Relaxed point defects in MgAl2Si2C4 (P21/c)

Each is one defect in a periodic cell, named by the atoms that it adds and removes. Nearby atoms may have rearranged, and its site needn't be the most stable one. Unless it was free, the lattice is the bulk crystal's, which may come from another functional.

One interstitial C atom (Al16C33Mg8Si16, charge +2), loosely relaxed in r2SCAN:
73
Lattice="0.0167 6.4846 -5.5582 0.0167 -6.4846 -5.5582 -10.8502 0 0.0134" pbc="T T T"
Mg -0.012 0.734 -9.768
C -6.804 2.314 -8.899
Si -4.633 -0.866 -8.801
C -1.45 -0.894 -8.84
Si -8.709 2.369 -8.841
Al -3.955 2.492 -8.769
Al -8.635 -0.742 -8.742
C -6.554 -0.721 -8.737
C -1.78 2.523 -8.731
C -9.179 -2.513 -7.915
Al -6.744 -2.487 -7.917
C -4.274 0.749 -7.937
Al -2.188 0.725 -7.925
Si -6.177 0.904 -7.89
Si -2.153 -2.354 -7.836
C -4.085 -2.302 -7.783
C -9.392 0.897 -7.833
Mg -0.031 -0.817 -7.046
Mg -0.076 -4.047 -6.944
Mg -0.064 2.457 -6.928
Si -8.582 1.153 -6.182
Si -8.738 -5.618 -6.063
C -6.823 -5.524 -6.122
C -1.531 -2.369 -6.061
C -6.734 0.998 -6.133
C -1.488 4.127 -6.06
Al -4.038 -5.754 -5.971
Al -8.624 -2.683 -6.025
C -6.599 -2.477 -5.951
Si -4.623 -2.401 -6.034
C -1.746 0.721 -5.951
Al -3.952 0.775 -6.002
Al -8.643 4.009 -6.018
C -6.557 4.011 -5.95
Si -4.634 4.134 -5.977
C -1.731 -5.771 -5.947
C -9.011 -0.381 -5.301
Al -2.232 -4.005 -5.153
Al -6.41 -0.678 -5.153
Si -6.232 -4.117 -5.082
C -4.318 -3.992 -5.147
Si -2.162 -0.903 -5.051
C -9.403 2.398 -5.053
Si -6.188 2.402 -5.072
C -4.282 2.509 -5.138
Al -2.203 2.527 -5.123
C -9.15 5.747 -5.147
Al -6.851 5.767 -5.121
C -9.433 -4.187 -5.043
C -4.165 -0.917 -5.011
C -4.059 5.549 -4.98
Si -2.152 5.584 -5.045
C -9.803 -1.268 -4.878
Mg -10.798 4.07 -4.173
Mg -0.148 0.884 -4.098
Mg -0.15 -2.678 -4.034
C -1.572 -0.887 -3.269
C -6.82 2.314 -3.34
Si -8.726 2.355 -3.274
Si -4.618 -0.843 -3.215
C -6.593 -0.726 -3.193
Al -3.991 2.5 -3.201
C -1.747 2.503 -3.169
Al -8.603 -0.8 -3.033
C -9.259 -2.551 -2.36
Al -6.536 -2.522 -2.351
C -4.325 0.758 -2.356
Al -2.235 0.729 -2.319
C -9.426 0.864 -2.295
Si -6.242 0.903 -2.307
C -4.16 -2.313 -2.208
Si -2.206 -2.339 -2.246
Mg -0.02 -0.826 -1.412

One interstitial C atom (Al16C33Mg8Si16, charge +4), loosely relaxed in r2SCAN:
73
Lattice="0.0167 6.4846 -5.5582 0.0167 -6.4846 -5.5582 -10.8502 0 0.0134" pbc="T T T"
Mg -0.052 0.733 -9.778
C -1.458 -0.908 -8.855
Si -8.657 2.26 -8.892
C -6.789 2.297 -8.872
Si -4.61 -0.861 -8.806
Al -8.604 -0.777 -8.762
Al -3.915 2.466 -8.766
C -6.543 -0.745 -8.749
C -1.756 2.493 -8.746
C -9.24 -2.465 -7.903
Al -6.527 -2.506 -7.908
C -4.283 0.74 -7.923
Al -2.194 0.687 -7.934
Si -6.194 0.858 -7.857
Si -2.141 -2.357 -7.848
C -4.094 -2.317 -7.782
C -9.385 0.886 -7.798
Mg 0.007 -0.87 -7.059
Mg -0.05 -4.005 -6.971
Mg -0.162 2.296 -6.898
C -6.797 -5.544 -6.122
C -1.505 -2.38 -6.068
C -6.8 0.896 -6.085
Si -8.65 0.966 -6.074
C -1.454 4.098 -6.081
Al -3.976 -5.781 -5.968
C -1.718 -5.797 -5.957
Si -8.724 -5.59 -6.039
Al -8.549 -2.643 -6.04
Si -4.577 -2.426 -6.012
C -1.726 0.713 -5.966
Al -3.934 0.754 -6.002
Al -8.586 3.994 -5.997
C -6.566 3.958 -5.988
Si -4.607 4.094 -5.976
C -6.543 -2.514 -5.939
Al -2.24 -4.038 -5.177
C -9.153 5.722 -5.205
Si -6.197 -4.148 -5.071
C -4.291 -4.025 -5.138
Si -2.144 -0.9 -5.066
Al -6.347 -0.739 -5.123
Si -6.21 2.346 -5.071
C -9.393 2.365 -5.077
C -4.296 2.475 -5.14
Al -2.193 2.509 -5.129
Si -2.139 5.555 -5.06
Al -6.766 5.741 -5.139
C -9.42 -4.18 -5.044
C -4.118 -0.932 -5.005
C -9.231 -0.832 -5.001
C -4.057 5.52 -4.988
Mg -0.285 -2.676 -4.219
Mg -10.824 4.057 -4.19
Mg -0.109 0.849 -4.103
C -9.247 -1.677 -3.969
C -1.528 -0.903 -3.287
C -6.812 2.307 -3.322
Si -4.525 -0.825 -3.203
C -6.451 -0.717 -3.16
Si -8.716 2.438 -3.24
Al -3.929 2.497 -3.216
C -1.734 2.505 -3.182
Al -8.283 -0.37 -2.887
C -9.215 -2.347 -2.771
Al -6.343 -2.537 -2.381
Si -2.162 -2.362 -2.259
Al -2.195 0.731 -2.333
C -4.25 0.775 -2.346
Si -6.114 0.945 -2.275
C -9.449 0.975 -2.256
C -4.131 -2.33 -2.211
Mg -0.036 -0.75 -1.403

One interstitial C atom (Al16C33Mg8Si16, charge -2), loosely relaxed in r2SCAN:
73
Lattice="0.0167 6.4846 -5.5582 0.0167 -6.4846 -5.5582 -10.8502 0 0.0134" pbc="T T T"
Mg 0.007 0.824 -9.693
Si -8.509 2.203 -8.913
C -6.599 2.206 -8.935
Si -4.611 -0.892 -8.793
C -1.407 -0.877 -8.82
Al -8.622 -0.75 -8.754
Al -3.989 2.494 -8.764
C -6.518 -0.783 -8.722
C -1.783 2.506 -8.739
C -9.085 -2.522 -7.923
Al -6.865 -2.52 -7.883
C -4.237 0.719 -7.905
Al -2.174 0.732 -7.896
Si -6.141 0.831 -7.852
C -4.007 -2.29 -7.761
Si -2.09 -2.336 -7.815
C -9.366 0.853 -7.847
Mg 0.02 -4.023 -6.967
Mg -0.088 2.499 -6.977
Mg -10.767 -0.789 -6.925
Si -8.685 -5.588 -6.087
C -6.762 -5.553 -6.135
Si -8.693 0.93 -6.075
C -6.771 0.947 -6.115
Al -8.731 4.002 -6.135
Al -3.982 -5.752 -5.981
C -1.411 -2.358 -6.046
Si -4.628 -2.347 -6.021
Al -3.985 0.738 -5.968
Si -4.596 4.136 -5.999
C -1.532 4.129 -6.008
C -1.695 -5.769 -5.944
Al -8.65 -2.519 -5.928
C -6.541 -2.502 -5.938
C -1.686 0.735 -5.95
C -6.468 4.008 -5.941
C -4.244 -3.978 -5.179
C -9.371 -4.164 -5.054
Si -6.142 -4.154 -5.119
Al -2.185 -3.984 -5.135
C -9.106 -0.716 -5.15
Al -6.914 -0.732 -5.08
C -9.375 2.381 -5.07
Si -6.195 2.389 -5.095
C -4.262 2.49 -5.133
Al -2.18 2.508 -5.099
Al -6.876 5.725 -5.127
C -9.049 5.769 -5.146
C -4.023 -0.946 -5.004
Si -2.128 -0.883 -5.044
C -4.027 5.563 -4.968
Si -2.134 5.581 -5.015
Mg -0.004 0.77 -4.163
Mg -10.783 4.041 -4.211
Mg -0.062 -2.481 -4.118
C -1.55 -0.832 -3.289
Si -8.691 2.341 -3.302
C -6.773 2.303 -3.339
Si -4.604 -0.857 -3.248
C -6.485 -0.722 -3.191
Al -4.012 2.519 -3.189
C -1.696 2.533 -3.152
Al -8.797 -0.857 -3.132
C -8.584 -2.736 -2.519
Al -6.712 -2.521 -2.367
C -4.268 0.767 -2.358
Al -2.203 0.762 -2.352
Si -2.137 -2.327 -2.258
C -9.367 0.911 -2.291
Si -6.198 0.865 -2.327
C -4.048 -2.29 -2.208
C -9.987 -2.234 -2.216
Mg -0.07 -0.69 -1.326

One interstitial C atom (Al16C33Mg8Si16, charge -4), loosely relaxed in r2SCAN:
73
Lattice="0.0167 6.4846 -5.5582 0.0167 -6.4846 -5.5582 -10.8502 0 0.0134" pbc="T T T"
Mg -10.791 0.846 -9.734
C -1.385 -0.893 -8.854
C -6.037 2.318 -8.893
Al -4.119 2.462 -8.881
Si -4.558 -0.899 -8.803
C -6.49 -0.732 -8.746
Al -8.597 -0.643 -8.748
C -1.577 2.496 -8.743
Si -8.681 2.582 -8.236
C -9.037 -2.482 -8.009
Al -6.854 -2.503 -7.929
C -4.121 0.652 -7.883
Al -2.123 0.746 -7.924
Si -6.041 0.872 -7.859
C -3.994 -2.322 -7.799
Si -2.084 -2.336 -7.827
C -9.452 0.87 -7.758
Mg -0.042 -4.079 -7.041
Mg -10.772 -0.788 -6.915
Mg -0.101 2.469 -6.914
Si -8.772 -5.647 -6.193
C -6.757 -5.558 -6.145
C -1.373 -2.327 -6.082
Si -8.679 0.907 -6.065
C -6.743 0.92 -6.115
Al -8.635 3.952 -6.127
C -1.46 -5.823 -5.981
Al -8.694 -2.541 -6.004
C -6.481 -2.516 -6.017
Si -4.585 -2.468 -6.032
Al -3.897 0.704 -5.966
Si -4.543 4.13 -6.002
C -1.48 4.102 -6.02
Al -4.476 -5.687 -5.944
C -1.681 0.731 -5.928
C -6.46 4.004 -5.918
C -9.613 -4.195 -5.387
C -3.973 -3.986 -5.282
Al -2.078 -4.056 -5.18
C -9.084 -0.754 -5.184
C -9.029 5.749 -5.154
Al -6.863 -0.795 -5.14
C -9.377 2.365 -5.067
Si -6.162 2.353 -5.094
C -4.247 2.476 -5.129
Al -2.157 2.505 -5.079
Si -2.092 5.64 -5.078
Al -6.922 5.733 -5.121
Si -6.768 -4.052 -4.961
C -4.028 -0.986 -5.008
Si -2.109 -0.928 -5.047
C -4.003 5.596 -5.006
C -8.466 -3.881 -4.443
Mg -0.021 0.746 -4.163
Mg -10.707 4.118 -4.209
Mg -10.829 -2.536 -4.146
C -6.782 2.274 -3.357
Si -4.597 -0.934 -3.253
C -1.498 -0.871 -3.29
Si -8.697 2.338 -3.334
Al -8.717 -0.879 -3.213
C -6.566 -0.848 -3.168
Al -3.959 2.469 -3.171
C -1.724 2.483 -3.133
C -4.317 0.701 -2.376
C -9.366 0.832 -2.405
Si -6.243 0.824 -2.366
Al -6.62 -2.686 -2.307
Si -2.102 -2.384 -2.29
C -9.68 -2.333 -2.26
Al -2.222 0.691 -2.256
C -3.97 -2.32 -2.204
Mg -0.021 -0.804 -1.405

One interstitial C atom (Al16C33Mg8Si16, charge +1, atomic moments summing to 0.5 μB), loosely relaxed in r2SCAN:
73
Lattice="0.0167 6.4846 -5.5582 0.0167 -6.4846 -5.5582 -10.8502 0 0.0134" pbc="T T T"
Mg -0.035 0.758 -9.761
C -6.799 2.3 -8.904
Si -4.636 -0.88 -8.805
C -1.455 -0.893 -8.838
Si -8.709 2.34 -8.849
Al -3.981 2.51 -8.764
Al -8.648 -0.732 -8.744
C -6.556 -0.728 -8.731
C -1.739 2.517 -8.738
C -9.135 -2.518 -7.918
Al -6.825 -2.492 -7.904
C -4.272 0.746 -7.946
Al -2.209 0.731 -7.922
Si -6.167 0.902 -7.893
Si -2.163 -2.361 -7.834
C -4.082 -2.301 -7.781
C -9.392 0.891 -7.82
Mg -0.081 -0.796 -7.017
Mg -0.081 -4.043 -6.949
Mg -0.07 2.418 -6.922
Si -8.577 1.104 -6.16
Si -8.732 -5.607 -6.065
C -6.818 -5.52 -6.117
C -1.55 -2.395 -6.075
C -6.703 1.014 -6.144
C -1.455 4.12 -6.057
Al -4.021 -5.753 -5.972
Al -8.657 -2.624 -5.989
Si -4.633 -2.372 -6.023
C -1.753 0.721 -5.959
Al -4.006 0.756 -5.991
Al -8.655 4.004 -5.984
Si -4.636 4.134 -6.01
C -1.731 -5.772 -5.948
C -6.594 -2.474 -5.944
C -6.555 4.014 -5.944
C -8.759 -0.46 -5.165
Si -6.227 -4.113 -5.082
C -4.321 -3.99 -5.147
Al -2.236 -3.999 -5.147
Si -2.164 -0.915 -5.054
Al -6.64 -0.672 -5.107
C -9.399 2.382 -5.052
Si -6.181 2.406 -5.071
C -4.28 2.514 -5.14
Al -2.213 2.517 -5.129
C -9.15 5.756 -5.146
Al -6.841 5.77 -5.117
C -9.433 -4.174 -5.046
C -9.898 -1.13 -5.045
C -4.114 -0.93 -4.992
C -4.058 5.541 -4.988
Si -2.146 5.577 -5.048
Mg -10.821 4.052 -4.164
Mg -0.118 -2.624 -4.093
Mg -0.14 0.849 -4.139
C -1.522 -0.887 -3.272
Si -8.723 2.34 -3.276
C -6.81 2.301 -3.336
Si -4.63 -0.872 -3.211
Al -4.013 2.502 -3.2
C -1.733 2.504 -3.177
Al -8.597 -0.76 -3.116
C -6.542 -0.744 -3.141
C -9.132 -2.534 -2.376
C -4.305 0.756 -2.357
Al -6.795 -2.522 -2.335
Si -2.17 -2.344 -2.252
Al -2.228 0.727 -2.332
C -9.418 0.865 -2.29
Si -6.219 0.892 -2.295
C -4.08 -2.306 -2.201
Mg -0.001 -0.808 -1.415

One interstitial C atom (Al16C33Mg8Si16, charge +3, atomic moments summing to 0.5 μB), loosely relaxed in r2SCAN:
73
Lattice="0.0167 6.4846 -5.5582 0.0167 -6.4846 -5.5582 -10.8502 0 0.0134" pbc="T T T"
Mg -0.054 0.75 -9.76
C -1.428 -0.909 -8.853
Si -8.685 2.299 -8.89
C -6.799 2.299 -8.876
Si -4.624 -0.887 -8.789
Al -8.624 -0.734 -8.793
Al -3.912 2.461 -8.774
C -1.743 2.49 -8.751
C -6.544 -0.746 -8.749
C -9.118 -2.495 -7.959
Al -6.812 -2.494 -7.909
C -4.283 0.737 -7.926
Al -2.19 0.681 -7.93
Si -6.201 0.858 -7.859
Si -2.122 -2.356 -7.842
C -4.036 -2.304 -7.773
C -9.385 0.891 -7.806
Mg -0.046 -4.028 -6.976
Mg -10.818 -0.87 -7.01
Mg -0.142 2.286 -6.897
C -6.802 -5.542 -6.131
C -1.482 -2.385 -6.068
C -6.8 0.895 -6.09
C -1.451 4.094 -6.081
Al -3.963 -5.776 -5.965
C -1.723 -5.796 -5.956
Si -8.734 -5.556 -6.023
Al -8.626 -2.591 -6.017
Si -4.61 -2.417 -6.037
Al -3.942 0.745 -5.999
C -1.727 0.704 -5.966
Si -8.678 0.903 -6.048
Al -8.574 4.004 -5.998
C -6.546 3.96 -5.981
Si -4.594 4.094 -5.971
C -6.566 -2.508 -5.946
Al -2.229 -4.021 -5.175
C -9.308 -0.844 -5.176
C -9.146 5.746 -5.213
Si -6.208 -4.137 -5.077
C -4.297 -4.018 -5.145
Si -2.143 -0.911 -5.066
Al -6.414 -0.742 -5.103
Si -6.205 2.339 -5.078
C -9.389 2.367 -5.102
C -4.284 2.473 -5.14
Al -2.182 2.493 -5.119
Si -2.131 5.552 -5.051
Al -6.746 5.747 -5.136
C -9.439 -4.161 -5.049
C -4.117 -0.942 -5.003
C -4.053 5.523 -4.979
Mg -0.21 -2.648 -4.232
Mg -10.804 4.034 -4.191
Mg -0.06 0.79 -4.111
C -9.221 -1.502 -3.963
C -1.526 -0.905 -3.285
C -6.795 2.303 -3.336
Si -8.705 2.375 -3.292
Si -4.529 -0.829 -3.203
Al -3.959 2.516 -3.207
C -1.705 2.505 -3.18
C -6.448 -0.719 -3.145
C -9.208 -2.327 -2.819
Al -8.266 -0.515 -2.602
Al -6.331 -2.548 -2.378
Si -2.151 -2.37 -2.266
Al -2.191 0.737 -2.344
C -4.244 0.777 -2.347
Si -6.114 0.952 -2.29
C -4.122 -2.335 -2.21
C -9.435 0.963 -2.246
Mg -0.044 -0.748 -1.397

One interstitial C atom (Al16C33Mg8Si16, charge -1, atomic moments summing to 0.5 μB), loosely relaxed in r2SCAN:
73
Lattice="0.0167 6.4846 -5.5582 0.0167 -6.4846 -5.5582 -10.8502 0 0.0134" pbc="T T T"
Mg -0.006 0.816 -9.697
Si -8.521 2.184 -8.911
C -6.619 2.216 -8.932
Si -4.609 -0.893 -8.794
C -1.413 -0.883 -8.826
Al -8.622 -0.75 -8.752
Al -3.983 2.49 -8.767
C -6.519 -0.777 -8.724
C -1.779 2.502 -8.743
C -9.094 -2.516 -7.923
Al -6.849 -2.516 -7.886
C -4.24 0.719 -7.91
Al -2.178 0.724 -7.902
Si -6.14 0.835 -7.854
C -4.01 -2.295 -7.765
Si -2.096 -2.343 -7.82
C -9.367 0.86 -7.837
Mg 0.005 -4.021 -6.97
Mg -0.101 2.465 -6.98
Mg -10.776 -0.795 -6.929
Si -8.683 -5.577 -6.079
C -6.764 -5.545 -6.136
C -1.414 -2.361 -6.052
Si -8.692 0.924 -6.063
C -6.773 0.948 -6.119
Al -8.667 4.015 -6.056
Al -3.98 -5.753 -5.985
Si -4.621 -2.352 -6.023
Al -3.978 0.736 -5.972
C -1.685 0.73 -5.952
Si -4.603 4.128 -6.004
C -1.519 4.126 -6.022
C -1.701 -5.771 -5.948
Al -8.648 -2.509 -5.942
C -6.538 -2.502 -5.942
C -6.497 4 -5.943
C -4.248 -3.982 -5.177
Si -6.142 -4.149 -5.117
Al -2.191 -3.986 -5.141
C -9.1 -0.714 -5.13
Al -6.885 -0.731 -5.1
C -9.375 2.389 -5.07
Si -6.194 2.376 -5.091
C -4.269 2.49 -5.138
Al -2.182 2.506 -5.106
Al -6.844 5.745 -5.123
C -9.056 5.779 -5.145
C -9.368 -4.147 -5.042
C -4.025 -0.947 -5.003
Si -2.124 -0.89 -5.046
C -4.037 5.555 -4.976
Si -2.138 5.576 -5.021
Mg -0.009 0.772 -4.162
Mg -10.801 4.035 -4.195
Mg -0.064 -2.503 -4.139
Si -4.61 -0.86 -3.252
C -1.525 -0.845 -3.287
C -6.779 2.304 -3.34
Si -8.696 2.351 -3.294
C -6.51 -0.724 -3.191
Al -4.012 2.515 -3.193
C -1.696 2.526 -3.162
Al -8.716 -0.786 -3.125
C -8.624 -2.722 -2.501
Al -6.69 -2.524 -2.368
C -4.274 0.76 -2.364
Al -2.205 0.756 -2.355
Si -2.14 -2.333 -2.264
C -9.374 0.92 -2.278
Si -6.197 0.874 -2.325
C -4.064 -2.295 -2.213
C -9.966 -2.238 -2.212
Mg -0.074 -0.672 -1.323

One interstitial C atom (Al16C33Mg8Si16, charge -3, atomic moments summing to 0.4 μB), loosely relaxed in r2SCAN:
73
Lattice="0.0167 6.4846 -5.5582 0.0167 -6.4846 -5.5582 -10.8502 0 0.0134" pbc="T T T"
Mg -10.803 0.83 -9.753
C -1.392 -0.887 -8.857
Si -4.564 -0.893 -8.803
Al -8.612 -0.671 -8.754
C -6.297 2.354 -8.775
Al -4.278 2.484 -8.841
C -6.494 -0.724 -8.739
C -1.524 2.499 -8.737
Si -8.573 2.476 -8.318
C -9.041 -2.494 -8.009
Al -6.857 -2.496 -7.926
C -4.164 0.694 -7.907
Al -2.126 0.767 -7.943
C -3.991 -2.313 -7.79
Si -2.086 -2.331 -7.829
Si -6.083 0.846 -7.812
C -9.41 0.857 -7.769
Mg -0.085 -4.099 -7.038
Mg -10.779 -0.796 -6.92
Mg -0.04 2.461 -6.943
Si -8.784 -5.646 -6.19
C -6.749 -5.557 -6.156
C -1.397 -2.346 -6.083
Si -8.679 0.903 -6.056
C -6.745 0.916 -6.086
C -1.5 -5.813 -5.98
Al -8.714 -2.552 -6.014
C -6.478 -2.507 -6.014
Si -4.589 -2.455 -6.023
Al -3.883 0.712 -5.977
Al -8.622 3.945 -6.034
Si -4.546 4.13 -5.988
C -1.463 4.101 -6.049
Al -4.43 -5.691 -5.947
C -1.68 0.719 -5.944
C -6.486 4.008 -5.904
C -9.664 -4.21 -5.418
C -4.054 -3.982 -5.203
C -9.088 -0.763 -5.189
C -9.038 5.749 -5.15
Al -2.117 -4.05 -5.139
Si -2.096 -0.94 -5.054
Al -6.86 -0.797 -5.148
C -9.385 2.352 -5.053
Si -6.16 2.352 -5.085
C -4.244 2.481 -5.138
Al -2.137 2.497 -5.104
Si -2.088 5.634 -5.088
Al -6.92 5.757 -5.112
Si -6.772 -4.054 -4.993
C -4.011 -0.975 -5.013
C -4.003 5.588 -5.004
C -8.492 -3.928 -4.518
Mg -10.792 -2.57 -4.154
Mg -0.01 0.733 -4.169
Mg -10.743 4.083 -4.18
C -6.782 2.295 -3.355
Si -4.578 -0.889 -3.27
C -1.47 -0.898 -3.286
Si -8.702 2.327 -3.322
Al -8.678 -0.851 -3.233
C -6.54 -0.784 -3.193
Al -3.927 2.487 -3.184
C -1.716 2.488 -3.154
C -4.293 0.728 -2.376
C -9.366 0.815 -2.405
Si -6.22 0.863 -2.367
Al -6.546 -2.508 -2.277
C -9.439 -2.396 -2.259
Si -2.108 -2.407 -2.304
Al -2.205 0.686 -2.267
C -4.015 -2.315 -2.214
Mg -10.829 -0.841 -1.404

One interstitial Mg atom (Al16C32Mg9Si16, charge +2), loosely relaxed in r2SCAN:
73
Lattice="0.0167 6.4846 -5.5582 0.0167 -6.4846 -5.5582 -10.8502 0 0.0134" pbc="T T T"
Mg -0.017 0.76 -9.766
C -6.789 2.322 -8.896
Si -4.626 -0.888 -8.79
C -1.404 -0.896 -8.844
Al -8.655 -0.739 -8.793
Al -3.899 2.462 -8.774
C -6.545 -0.749 -8.738
Si -8.781 2.259 -8.728
C -1.743 2.507 -8.733
C -9.141 -2.524 -8.067
Al -6.867 -2.523 -7.908
C -4.275 0.738 -7.928
Al -2.172 0.708 -7.939
Si -6.193 0.877 -7.877
Si -2.104 -2.353 -7.848
C -4.012 -2.308 -7.786
C -9.417 0.817 -7.801
Mg -0.128 -4.131 -7.005
Mg -0.059 -0.7 -6.955
Mg -0.027 2.46 -6.937
Al -8.948 -2.45 -6.2
Si -8.705 -5.561 -6.065
C -6.791 -5.572 -6.138
Si -4.578 -2.434 -6.061
C -1.458 -2.37 -6.068
C -6.798 0.953 -6.132
Al -8.611 3.955 -6.069
C -1.458 4.109 -6.063
Al -3.95 -5.779 -5.977
C -1.694 -5.777 -5.96
C -6.515 -2.509 -5.965
C -1.745 0.705 -5.963
Si -8.701 0.819 -6.021
Al -3.892 0.763 -6.008
C -6.52 3.981 -5.903
Si -4.579 4.112 -5.914
C -4.257 -4.022 -5.151
Al -6.269 -0.652 -5.216
C -9.116 5.765 -5.19
Si -6.143 -4.199 -5.132
Al -2.158 -3.991 -5.139
Si -2.146 -0.924 -5.062
C -9.242 -0.775 -5.124
C -9.39 2.33 -5.092
Si -6.202 2.349 -5.07
C -4.27 2.47 -5.127
Al -2.167 2.504 -5.112
Al -6.881 5.739 -5.124
C -9.352 -4.088 -5.04
C -4.118 -0.943 -5.017
C -4.008 5.541 -4.962
Si -2.109 5.567 -5.036
Mg -7.736 -2.443 -4.225
Mg -0.066 0.786 -4.203
Mg -10.767 4.036 -4.189
Mg -10.822 -2.421 -4.132
C -1.533 -0.911 -3.286
Si -8.73 2.325 -3.334
C -6.814 2.261 -3.336
Si -4.562 -0.861 -3.218
C -6.552 -0.812 -3.219
Al -3.975 2.489 -3.193
C -1.722 2.491 -3.171
Al -8.723 -0.626 -3.128
C -9.233 -2.521 -2.418
C -4.293 0.735 -2.356
Al -2.196 0.709 -2.354
Si -2.147 -2.367 -2.259
Si -6.219 0.846 -2.321
C -9.449 0.931 -2.257
Al -6.266 -2.566 -2.237
C -4.133 -2.342 -2.19
Mg -10.826 -0.828 -1.355

One interstitial Al atom (Al17C32Mg8Si16, charge +3), loosely relaxed in r2SCAN:
73
Lattice="0.0167 6.4846 -5.5582 0.0167 -6.4846 -5.5582 -10.8502 0 0.0134" pbc="T T T"
Al -5.354 0.987 -10.025
Mg -0.005 0.739 -9.703
C -6.765 2.26 -8.89
C -1.415 -0.89 -8.819
Al -8.684 -0.737 -8.751
C -6.495 -0.696 -8.782
Si -4.541 -0.971 -8.714
Si -8.714 2.33 -8.723
C -1.632 2.52 -8.698
Al -3.785 2.571 -8.735
C -9.1 -2.518 -7.986
C -4.295 0.761 -7.977
Al -6.83 -2.494 -7.936
Al -2.14 0.723 -7.903
Si -2.074 -2.368 -7.802
C -9.402 0.864 -7.814
Si -6.22 0.862 -7.75
C -3.998 -2.367 -7.708
Mg 0.01 -4.028 -7.036
Mg -0.019 -0.733 -6.93
Mg -0.05 2.443 -6.941
Si -8.717 -5.672 -6.12
Al -3.637 -5.737 -6.108
C -6.747 -5.568 -6.053
C -1.346 -2.374 -6.055
Al -8.74 -2.328 -6.083
C -6.809 0.951 -6.063
C -1.584 -5.781 -5.978
C -6.58 -2.471 -5.982
Si -4.645 -2.519 -5.953
Al -3.939 0.719 -5.977
C -1.738 0.7 -5.952
Si -8.714 0.895 -6.027
Al -8.67 3.907 -6.013
C -6.541 3.957 -5.954
Si -4.613 4.147 -6.001
C -1.417 4.123 -6.038
Al -7.014 5.638 -5.154
C -9.111 5.735 -5.165
C -9.1 -4.085 -5.073
C -4.109 -4.093 -5.116
Si -7.139 -3.98 -5.143
Al -2.064 -3.968 -5.111
Si -2.118 -0.944 -5.051
C -9.173 -0.693 -5.132
Al -6.735 -0.727 -5.098
Si -6.169 2.359 -5.053
C -4.261 2.507 -5.148
Al -2.165 2.503 -5.131
C -4.054 -1.01 -5.01
C -9.394 2.346 -5.044
C -4.045 5.621 -4.963
Si -2.063 5.567 -5.02
Mg -10.833 0.762 -4.196
Mg -10.798 3.986 -4.152
Mg -10.754 -2.368 -4.13
C -1.402 -0.898 -3.298
Si -8.679 2.324 -3.294
C -6.767 2.287 -3.307
Si -4.588 -0.885 -3.247
Al -8.611 -0.744 -3.201
Al -3.943 2.489 -3.208
C -1.659 2.526 -3.191
C -6.521 -0.743 -3.149
C -9.131 -2.525 -2.384
C -4.217 0.735 -2.398
Al -2.072 0.734 -2.443
Al -6.737 -2.516 -2.345
C -9.375 0.869 -2.278
Si -6.132 0.883 -2.275
C -4.015 -2.274 -2.185
Si -2.082 -2.31 -2.243
Mg -10.805 -0.81 -1.379

One interstitial Al atom (Al17C32Mg8Si16, charge +2, atomic moments summing to 0.2 μB), loosely relaxed in r2SCAN:
73
Lattice="0.0167 6.4846 -5.5582 0.0167 -6.4846 -5.5582 -10.8502 0 0.0134" pbc="T T T"
Al -5.381 1.02 -10.032
Mg 0.006 0.735 -9.719
C -6.764 2.262 -8.893
C -1.406 -0.888 -8.819
Al -8.677 -0.737 -8.752
C -6.502 -0.694 -8.781
Si -4.55 -0.966 -8.717
Si -8.711 2.329 -8.733
C -1.634 2.523 -8.695
Al -3.788 2.572 -8.73
C -9.111 -2.52 -7.985
C -4.289 0.764 -7.972
Al -6.849 -2.495 -7.941
Al -2.13 0.726 -7.9
Si -2.069 -2.368 -7.806
C -9.403 0.864 -7.81
Si -6.216 0.864 -7.754
C -3.987 -2.361 -7.712
Mg 0.015 -4.036 -7.022
Mg -0.006 -0.741 -6.934
Mg -0.037 2.448 -6.944
Si -8.74 -5.668 -6.118
Al -3.646 -5.748 -6.103
C -6.769 -5.553 -6.058
C -1.345 -2.377 -6.055
Al -8.742 -2.334 -6.078
C -6.808 0.95 -6.065
C -1.589 -5.788 -5.978
C -6.576 -2.461 -5.995
Si -4.644 -2.515 -5.962
Al -3.932 0.715 -5.976
Si -8.715 0.895 -6.027
Al -8.666 3.912 -6.003
C -6.536 3.96 -5.956
Si -4.609 4.143 -6.001
C -1.406 4.12 -6.037
C -1.728 0.698 -5.95
Al -7.023 5.645 -5.154
C -9.11 5.73 -5.161
C -9.115 -4.081 -5.073
C -4.104 -4.09 -5.118
Si -7.167 -3.956 -5.143
Al -2.061 -3.974 -5.111
C -9.163 -0.694 -5.129
Al -6.757 -0.731 -5.099
Si -6.171 2.36 -5.055
C -4.26 2.501 -5.146
Al -2.159 2.501 -5.131
C -4.044 -1.013 -5.008
Si -2.109 -0.944 -5.047
C -9.396 2.347 -5.047
C -4.034 5.605 -4.959
Si -2.067 5.558 -5.02
Mg -10.826 0.761 -4.191
Mg -10.747 -2.381 -4.134
Mg -10.789 3.99 -4.147
C -1.392 -0.9 -3.297
Si -8.682 2.32 -3.298
C -6.769 2.286 -3.31
Si -4.59 -0.885 -3.247
Al -8.61 -0.751 -3.198
C -6.518 -0.746 -3.15
Al -3.94 2.49 -3.204
C -1.656 2.521 -3.19
C -9.139 -2.531 -2.372
C -4.223 0.737 -2.396
Al -2.073 0.729 -2.438
Al -6.745 -2.52 -2.348
C -9.382 0.866 -2.288
Si -6.141 0.883 -2.274
C -4.004 -2.267 -2.182
Si -2.076 -2.305 -2.238
Mg -10.794 -0.807 -1.37
